Relaxed crystal structures

Lu3BC3 (P4/mmm), relaxed in r2SCAN:
{"group": "P4/mmm", "cell": {"a": 3.497, "c": 7.933}, "sites": [["Lu", "1a", 0, 0, 0], ["Lu", "2h", 0.5, 0.5, 0.2871], ["B", "1b", 0, 0, 0.5], ["C", "1c", 0.5, 0.5, 0], ["C", "2g", 0, 0, 0.3159]]}

SrB2C4 (Amm2), relaxed in r2SCAN:
{"group": "Amm2", "cell": {"a": 4.754, "b": 7.937, "c": 4.571}, "sites": [["Sr", "2a", 0, 0, 0], ["C", "2b", 0.5, 0, 0.3058], ["C", "2b", 0.5, 0, 0.625], ["C", "4e", 0.5, 0.1595, 0.144], ["B", "4e", 0.5, 0.168, 0.8018]]}

BaB2C4 (Amm2), relaxed in r2SCAN:
{"group": "Amm2", "cell": {"a": 5.174, "b": 7.939, "c": 4.571}, "sites": [["Ba", "2a", 0, 0, 0], ["C", "2b", 0.5, 0, 0.2628], ["C", "2b", 0.5, 0, 0.5817], ["C", "4e", 0.5, 0.1594, 0.1019], ["B", "4e", 0.5, 0.1676, 0.7599]]}
